Relaxed structures: Immm Na2PtO2(010) on Pm-3m BaSnO3(100)

3 cells of Na2PtO2(010) on 5 of BaSnO3(100), with [100] along [012]; the film is strained by −1.4% and −2.0% in the plane and +1.1% along its normal. The learned potential PET-MAD placed the film on the substrate, for up to three pairs of terminations. DFT then relaxed up to 6 Å on each side of the interface, with the rest of the substrate held and the rest of the film rigid, and the same atoms of each slab alone.

The interface (25 Ba, 48 Na, 123 O, 24 Pt and 25 Sn atoms), relaxed in r2SCAN+rVV10:
245
Lattice="4.1233 8.2465 0 -8.2465 4.1233 0 0 0 50.4" pbc="T T F"
O -2.065 2.06 6.595
O -6.188 6.183 6.595
O -2.065 6.183 6.595
O 2.059 6.183 6.595
O -2.065 10.307 6.595
Ba -8.245 4.122 6.719
Ba -4.122 4.122 6.719
Ba 0.001 4.122 6.719
Ba -4.122 8.245 6.719
Ba 0.001 8.245 6.719
Sn -2.063 2.059 8.634
Sn -6.186 6.183 8.634
Sn -2.063 6.183 8.634
Sn 2.061 6.183 8.634
Sn -2.063 10.306 8.634
O 0 2.06 8.655
O -6.184 4.122 8.655
O -2.061 4.122 8.655
O -4.123 6.183 8.655
O 0 6.183 8.655
O -6.184 8.245 8.655
O -2.061 8.245 8.655
O 2.062 8.245 8.655
O -4.123 10.307 8.655
O 0 10.307 8.655
O -2.063 2.062 10.704
Ba -4.126 4.12 10.733
Ba -0.003 4.12 10.733
O -6.186 6.185 10.704
O -2.063 6.185 10.704
O 2.061 6.185 10.704
Ba -4.126 8.244 10.733
Ba -0.002 8.244 10.733
Ba 4.121 8.244 10.733
O -2.063 10.309 10.704
O -4.123 2.062 12.768
Sn -2.062 2.062 12.768
O 0 2.062 12.768
O -6.185 4.123 12.768
O -2.062 4.123 12.768
O 2.062 4.123 12.768
Sn -6.185 6.185 12.768
O -4.123 6.185 12.768
Sn -2.062 6.185 12.768
O 0 6.185 12.768
Sn 2.062 6.185 12.768
O -2.062 8.247 12.768
O 2.062 8.246 12.768
O -4.123 10.308 12.768
Sn -2.062 10.308 12.768
Ba 0 0 14.829
O -2.062 2.062 14.829
Ba -4.123 4.123 14.829
Ba 0 4.123 14.829
O -6.185 6.185 14.829
O -2.062 6.185 14.829
O 2.062 6.185 14.829
Ba -4.123 8.246 14.829
Ba 0 8.246 14.829
O -2.062 10.308 14.829
O -4.123 2.062 16.891
Sn -2.062 2.062 16.891
O 0 2.062 16.891
O -6.185 4.123 16.891
O -2.062 4.123 16.891
O 2.062 4.123 16.891
Sn -6.185 6.185 16.891
O -4.123 6.185 16.891
Sn -2.062 6.185 16.891
O 0 6.185 16.891
Sn 2.062 6.185 16.891
O -2.062 8.247 16.891
O 2.062 8.246 16.891
O -4.123 10.308 16.891
Sn -2.062 10.308 16.891
Ba 0 0 18.953
O -2.062 2.062 18.953
Ba -4.123 4.123 18.953
Ba 0 4.123 18.953
O -6.185 6.185 18.953
O -2.062 6.185 18.953
O 2.062 6.185 18.953
Ba -4.123 8.246 18.953
Ba 0 8.246 18.953
O -2.062 10.308 18.953
O -4.115 6.204 20.947
O -4.13 10.29 20.947
O 0.011 2.036 21.037
O -4.134 2.088 21.037
Sn -2.061 2.062 21.011
O -6.184 4.124 20.971
O -2.051 4.132 21.027
O 2.045 4.105 21.029
Sn -6.17 6.173 20.99
Sn -2.063 6.203 21.034
Sn 2.064 6.167 21.034
O 2.051 8.239 21.028
O -2.045 8.266 21.029
Sn -2.076 10.321 20.99
O 0 6.185 21.081
Ba -4.045 4.114 23.035
Ba 4.047 8.258 23.034
O -2.061 2.062 23.065
Ba -0.013 4.098 23.104
O -5.998 6.094 23.054
O 2.249 6.124 23.116
O -2.248 6.248 23.116
Ba -4.122 8.247 23.08
Ba 0.015 8.273 23.104
O -2.247 10.4 23.053
O 0.001 6.186 24.713
O 0.071 1.975 24.953
O -4.192 2.15 24.953
O -2.1 4.137 24.985
Sn -6.12 6.164 25.037
O 2.102 8.235 24.985
Sn -2.124 10.331 25.037
Sn -2.061 2.063 25.137
Sn 1.966 6.149 25.207
Sn -1.964 6.223 25.207
O -6.082 8.175 25.158
O -2.163 8.32 25.157
O -6.184 4.124 25.45
O -4.107 6.065 25.64
O -4.137 10.431 25.639
Na 0.053 0.354 26.591
Na -4.175 3.771 26.594
O 1.318 5.705 27.274
O -1.313 6.67 27.274
Pt -0.606 4.776 27.657
Pt 0.611 7.6 27.656
Na -6.301 7.663 27.695
Na -1.94 8.835 27.696
Pt -2.059 2.064 27.824
O -0.166 2.815 27.899
Na -3.482 6.091 27.877
O 0.171 9.56 27.897
Na -4.759 10.407 27.877
O -2.42 4.047 27.989
O 2.425 8.328 27.99
Na 1.392 5.511 29.973
Na -1.38 6.868 29.972
O -5.996 7.496 30.009
Pt -4.117 8.251 30.03
O -2.238 9.006 30.011
Na 0.103 2.683 30.091
O -5.013 3.553 30.148
O -7.345 4.703 30.147
Pt -5.5 5.502 30.099
O -3.602 6.291 30.08
Na -0.091 9.696 30.089
O -4.633 10.212 30.078
Pt -2.734 11 30.098
Na -2.848 4.148 30.152
Na 2.861 8.232 30.151
O 1.2 5.594 32.329
O -1.183 6.786 32.328
Na -6.223 7.592 32.325
Na -2.007 8.912 32.325
Pt -2.053 2.067 32.388
O -0.174 2.845 32.385
Na -4.762 3.418 32.393
O -2.557 4.036 32.401
Na -7.591 4.838 32.393
Pt -0.677 4.817 32.372
Na -3.377 6.17 32.354
Pt 0.694 7.563 32.372
O 2.574 8.344 32.402
O 0.191 9.534 32.384
Na -4.852 10.334 32.353
Na 0.071 2.717 34.654
O -4.987 3.542 34.654
Na -2.801 4.163 34.654
O -7.366 4.715 34.654
Pt -5.488 5.504 34.652
Na 1.445 5.466 34.654
O -3.612 6.291 34.654
Na -1.427 6.912 34.654
O -5.992 7.464 34.654
Na 2.82 8.215 34.654
Pt -4.113 8.253 34.652
O -2.238 9.039 34.654
Na -0.053 9.661 34.654
O -4.617 10.213 34.654
Pt -2.739 11.002 34.652
Pt -2.052 2.068 36.947
O -0.176 2.855 36.948
Na -4.74 3.404 36.948
O -2.556 4.028 36.948
Pt -0.677 4.817 36.947
Na -7.612 4.85 36.948
O 1.198 5.603 36.948
Na -3.365 6.153 36.948
O -1.181 6.777 36.948
Na -6.238 7.599 36.948
Pt 0.697 7.566 36.947
O 2.573 8.352 36.948
Na -1.991 8.902 36.948
O 0.193 9.526 36.948
Na -4.863 10.348 36.948
Na 0.071 2.717 39.243
O -4.987 3.542 39.243
Na -2.801 4.163 39.242
O -7.366 4.715 39.243
Pt -5.488 5.504 39.241
Na 1.445 5.466 39.243
O -3.612 6.291 39.243
Na -1.427 6.912 39.242
O -5.992 7.464 39.243
Na 2.82 8.215 39.243
Pt -4.113 8.253 39.241
O -2.238 9.039 39.243
Na -0.053 9.661 39.242
O -4.617 10.213 39.243
Pt -2.739 11.002 39.241
O -0.175 2.846 41.535
Na -4.771 3.428 41.517
O -2.557 4.037 41.533
Na -7.58 4.829 41.519
O 1.2 5.594 41.535
Na -3.397 6.176 41.517
O -1.183 6.786 41.533
Na -6.206 7.578 41.519
O 2.574 8.343 41.535
Na -2.022 8.925 41.517
O 0.192 9.535 41.533
Na -4.832 10.327 41.519
Pt -2.052 2.067 41.569
Pt -0.678 4.816 41.569
Pt 0.696 7.564 41.569
Na 0.191 2.664 43.783
O -5 3.542 43.808
Na -2.918 4.221 43.782
O -7.351 4.716 43.814
Na 1.566 5.413 43.783
Pt -5.488 5.504 43.767
O -3.626 6.291 43.808
Na -1.544 6.97 43.782
O -5.977 7.465 43.814
Na 2.94 8.162 43.783
Pt -4.113 8.253 43.767
O -2.251 9.04 43.808
Na -0.169 9.719 43.782
O -4.602 10.214 43.814
Pt -2.739 11.002 43.767

The strained slab of Immm Na2PtO2(010) alone (48 Na, 48 O and 24 Pt atoms), relaxed in r2SCAN+rVV10:
120
Lattice="4.1233 8.2465 0 -8.2465 4.1233 0 0 0 30.24" pbc="T T F"
Pt -2.053 2.068 7.15
O -0.175 2.847 7.125
Na -4.608 3.345 7.14
O -2.556 4.037 7.123
Pt -0.678 4.816 7.15
Na -7.744 4.913 7.14
O 1.199 5.596 7.125
Na -3.234 6.094 7.14
O -1.182 6.786 7.123
Pt 0.696 7.565 7.15
Na -6.37 7.662 7.139
O 2.574 8.345 7.125
Na -1.859 8.843 7.14
O 0.193 9.535 7.123
Na -4.995 10.411 7.14
Pt -5.488 5.502 9.327
Pt -4.114 8.252 9.327
Pt -2.739 11 9.328
Na 0.011 2.753 9.394
O -4.985 3.533 9.371
Na -2.74 4.129 9.393
O -7.365 4.723 9.37
Na 1.385 5.501 9.394
O -3.611 6.282 9.371
Na -1.366 6.878 9.393
O -5.99 7.472 9.37
Na 2.76 8.25 9.395
O -2.236 9.031 9.371
Na 0.009 9.627 9.393
O -4.616 10.221 9.37
Pt -2.05 2.065 11.703
O -0.169 2.843 11.692
Na -4.743 3.412 11.672
O -2.556 4.037 11.69
Na -7.603 4.842 11.671
Pt -0.675 4.814 11.703
O 1.205 5.592 11.692
Na -3.368 6.161 11.671
O -1.181 6.785 11.69
Na -6.229 7.591 11.671
Pt 0.699 7.563 11.703
O 2.58 8.341 11.692
Na -1.994 8.91 11.672
O 0.193 9.534 11.69
Na -4.854 10.34 11.671
Na 0.076 2.715 13.965
O -4.981 3.54 13.965
Na -2.796 4.161 13.965
O -7.361 4.714 13.965
Pt -5.483 5.502 13.963
Na 1.45 5.464 13.965
O -3.607 6.289 13.965
Na -1.422 6.91 13.965
O -5.987 7.463 13.965
Na 2.825 8.213 13.965
Pt -4.108 8.251 13.963
O -2.233 9.038 13.965
Na -0.047 9.659 13.965
O -4.612 10.211 13.965
Pt -2.734 11 13.963
Pt -2.047 2.066 16.258
O -0.171 2.853 16.259
Na -4.735 3.402 16.26
O -2.551 4.026 16.26
Na -7.607 4.848 16.259
Pt -0.672 4.815 16.258
O 1.204 5.602 16.259
Na -3.36 6.151 16.26
O -1.176 6.775 16.26
Na -6.232 7.597 16.259
Pt 0.702 7.564 16.258
O 2.578 8.35 16.259
Na -1.986 8.9 16.26
O 0.198 9.524 16.26
Na -4.858 10.346 16.259
Na 0.076 2.715 18.554
O -4.981 3.54 18.554
Na -2.796 4.161 18.554
O -7.361 4.714 18.554
Pt -5.483 5.502 18.552
Na 1.45 5.464 18.554
O -3.607 6.289 18.554
Na -1.422 6.91 18.554
O -5.987 7.463 18.554
Na 2.825 8.213 18.554
Pt -4.108 8.251 18.552
O -2.233 9.038 18.554
Na -0.047 9.659 18.554
O -4.612 10.211 18.554
Pt -2.734 11 18.552
O -0.17 2.844 20.846
Na -4.766 3.426 20.828
O -2.552 4.035 20.845
Na -7.575 4.827 20.83
O 1.205 5.593 20.846
Na -3.392 6.175 20.828
O -1.178 6.784 20.845
Na -6.201 7.576 20.83
O 2.579 8.341 20.846
Na -2.017 8.924 20.828
O 0.197 9.533 20.845
Na -4.827 10.325 20.83
Pt -2.047 2.065 20.88
Pt -0.673 4.814 20.88
Pt 0.702 7.563 20.88
Na 0.196 2.662 23.094
O -4.995 3.541 23.119
Na -2.913 4.22 23.094
O -7.346 4.715 23.125
Na 1.571 5.411 23.094
Pt -5.483 5.503 23.079
O -3.62 6.289 23.119
Na -1.539 6.969 23.094
O -5.972 7.463 23.125
Na 2.945 8.16 23.094
Pt -4.108 8.251 23.079
O -2.246 9.038 23.119
Na -0.164 9.717 23.094
O -4.597 10.212 23.125
Pt -2.734 11 23.079

The interface (25 Ba, 48 Na, 123 O, 24 Pt and 25 Sn atoms), relaxed in r2SCAN+rVV10:
245
Lattice="4.1233 8.2465 0 -8.2465 4.1233 0 0 0 50.4" pbc="T T F"
Sn -2.063 2.06 6.617
O -0.001 2.059 6.599
O -6.182 4.122 6.599
O -2.059 4.122 6.599
Sn -6.187 6.184 6.617
O -4.124 6.182 6.599
Sn -2.063 6.184 6.617
O -0.001 6.182 6.599
Sn 2.06 6.184 6.617
O -6.182 8.245 6.599
O -2.059 8.245 6.599
O 2.064 8.245 6.599
O -4.124 10.306 6.599
Sn -2.063 10.307 6.617
O -0.001 10.306 6.599
O -2.062 2.061 8.643
Ba -4.125 4.12 8.59
Ba -0.002 4.12 8.59
O -6.185 6.184 8.643
O -2.062 6.184 8.643
O 2.062 6.184 8.643
Ba -4.125 8.243 8.59
Ba -0.002 8.243 8.59
Ba 4.122 8.243 8.59
O -2.062 10.307 8.643
O -4.123 2.061 10.699
Sn -2.061 2.06 10.705
O 0.001 2.061 10.699
O -6.183 4.122 10.7
O -2.059 4.122 10.7
Sn -6.184 6.183 10.705
O -4.123 6.184 10.699
Sn -2.061 6.183 10.705
O 0.001 6.184 10.699
Sn 2.062 6.183 10.705
O -6.183 8.245 10.7
O -2.059 8.245 10.7
O 2.064 8.245 10.7
O -4.122 10.308 10.699
Sn -2.061 10.306 10.705
Ba 0 0 12.76
O -2.062 2.062 12.76
Ba -4.123 4.123 12.76
Ba 0 4.123 12.76
O -6.185 6.185 12.76
O -2.062 6.185 12.76
O 2.062 6.185 12.76
Ba -4.123 8.246 12.76
Ba 0 8.246 12.76
O -2.062 10.308 12.76
O -4.123 2.062 14.822
Sn -2.062 2.062 14.822
O 0 2.062 14.822
O -6.185 4.123 14.822
O -2.062 4.123 14.822
O 2.062 4.123 14.822
Sn -6.185 6.185 14.822
O -4.123 6.185 14.822
Sn -2.062 6.185 14.822
O 0 6.185 14.822
Sn 2.062 6.185 14.822
O -2.062 8.247 14.822
O 2.062 8.246 14.822
O -4.123 10.308 14.822
Sn -2.062 10.308 14.822
Ba 0 0 16.883
O -2.062 2.062 16.883
Ba -4.123 4.123 16.883
Ba 0 4.123 16.883
O -6.185 6.185 16.883
O -2.062 6.185 16.883
O 2.062 6.185 16.883
Ba -4.123 8.246 16.883
Ba 0 8.246 16.883
O -2.062 10.308 16.883
O -4.123 2.062 18.945
Sn -2.062 2.062 18.945
O 0 2.062 18.945
O -6.185 4.123 18.945
O -2.062 4.123 18.945
O 2.062 4.123 18.945
Sn -6.185 6.185 18.945
O -4.123 6.185 18.945
Sn -2.062 6.185 18.945
O 0 6.185 18.945
Sn 2.062 6.185 18.945
O -2.062 8.247 18.945
O 2.062 8.246 18.945
O -4.123 10.308 18.945
Sn -2.062 10.308 18.945
O -2.058 2.1 21.015
Ba -4.101 4.111 20.976
Ba -0.022 4.137 20.976
O -2.066 6.147 21.015
O -6.185 6.188 20.991
O 2.068 6.207 21.004
Ba -4.109 8.243 20.984
Ba 0 8.247 20.958
Ba 4.107 8.252 20.984
O -2.07 10.287 21.003
O -4.103 2.064 23.03
O -0.019 2.08 23.047
O -6.175 4.106 23.015
O 2.051 4.146 23.022
Sn -6.185 6.187 23.012
O -4.104 6.17 23.048
O -0.021 6.185 23.031
O -2.047 8.222 23.025
O 2.045 8.274 23.026
Sn -2.06 2.08 23.129
Sn -2.064 6.169 23.128
Sn 2.054 6.205 23.067
O -4.125 10.31 23.082
Sn -2.056 10.293 23.062
O -2.061 4.124 23.171
Ba -0.005 8.252 24.823
Ba 0.164 4.015 24.976
Ba -4.294 4.236 24.981
O -6.186 6.185 24.992
Ba -4.158 8.305 25.043
Ba -4.08 12.315 25.038
O 1.948 6.28 25.101
O -1.955 10.225 25.091
O -2.063 2.013 25.256
O -2.058 6.234 25.253
Na -1.306 1.962 27.596
Na -2.796 6.25 27.593
Na 1.63 7.318 27.55
Na -1.593 9.119 27.617
O 0.853 2.687 27.782
O -4.95 5.516 27.778
O 3.627 8.144 27.829
O -3.602 8.31 27.832
Pt -6.865 4.824 27.89
Pt -5.479 7.503 27.89
Pt -4.11 10.288 27.942
Na -4.262 3.433 28.026
Na 0.167 4.772 28.028
O 2.282 5.32 27.965
O -2.255 11.13 27.967
O 1.195 7.637 29.92
O -1.18 8.822 29.942
Pt -0.679 6.86 30
Pt 0.696 9.598 30
O -1.557 2.137 30.053
Na 0.652 2.72 30.08
Pt -2.053 4.106 30.086
Na -4.756 5.491 30.079
O -2.549 6.074 30.063
Na -3.389 8.194 30.073
Na 3.401 8.262 30.066
O -3.925 3.322 30.172
O -0.18 4.89 30.168
Na 2.055 5.514 30.165
Na -2.038 10.951 30.17
Na 1.425 7.526 32.334
Na -1.412 8.935 32.339
Na -1.319 2.023 32.363
O 0.877 2.639 32.384
Na -4.173 3.454 32.408
Pt -6.867 4.794 32.4
Na 0.062 4.761 32.406
O 2.249 5.396 32.413
O -4.988 5.576 32.385
Na -2.792 6.191 32.366
Pt -5.491 7.544 32.4
O 3.62 8.14 32.383
O -3.608 8.322 32.387
Pt -4.117 10.293 32.412
O -2.237 11.066 32.415
O -1.553 2.146 34.668
Na 0.632 2.768 34.668
O -3.932 3.32 34.668
Pt -2.054 4.109 34.667
O -0.178 4.895 34.668
Na -4.742 5.445 34.668
Na 2.007 5.516 34.668
O -2.558 6.069 34.668
Pt -0.68 6.857 34.667
O 1.196 7.644 34.668
Na -3.367 8.194 34.668
Na 3.381 8.265 34.668
O -1.184 8.818 34.668
Pt 0.695 9.606 34.667
Na -1.993 10.943 34.668
Na -1.306 2.009 36.963
O 0.878 2.633 36.963
Na -4.178 3.455 36.962
Pt -6.864 4.796 36.961
Na 0.069 4.758 36.963
O 2.253 5.382 36.963
O -4.989 5.582 36.962
Na -2.804 6.204 36.962
Pt -5.49 7.545 36.961
Na 1.443 7.507 36.963
O 3.627 8.13 36.963
O -3.614 8.331 36.962
Na -1.429 8.953 36.962
Pt -4.116 10.293 36.961
O -2.24 11.08 36.962
O -1.553 2.146 39.257
Na 0.632 2.768 39.257
O -3.932 3.32 39.257
Pt -2.054 4.109 39.256
O -0.178 4.895 39.257
Na -4.742 5.445 39.257
Na 2.007 5.516 39.257
O -2.558 6.069 39.257
Pt -0.68 6.857 39.256
O 1.196 7.644 39.257
Na -3.367 8.194 39.257
Na 3.381 8.265 39.257
O -1.184 8.818 39.257
Pt 0.695 9.606 39.256
Na -1.993 10.943 39.257
Na -1.337 2.032 41.531
O 0.877 2.642 41.548
Na -4.147 3.434 41.533
Na 0.037 4.781 41.531
O 2.251 5.391 41.548
O -4.987 5.574 41.549
Na -2.772 6.183 41.533
Na 1.412 7.53 41.531
O 3.626 8.139 41.548
O -3.613 8.322 41.549
Na -1.398 8.931 41.533
O -2.239 11.071 41.549
Pt -6.865 4.795 41.583
Pt -5.491 7.544 41.583
Pt -4.116 10.292 41.583
O -1.566 2.147 43.822
Na 0.515 2.826 43.797
O -3.918 3.321 43.828
Pt -2.054 4.109 43.782
O -0.192 4.896 43.822
Na -4.622 5.392 43.797
Na 1.89 5.575 43.797
O -2.543 6.07 43.828
Pt -0.68 6.858 43.782
O 1.183 7.645 43.822
Na -3.247 8.14 43.797
Na 3.264 8.324 43.797
O -1.169 8.819 43.828
Pt 0.695 9.607 43.782
Na -1.873 10.889 43.797
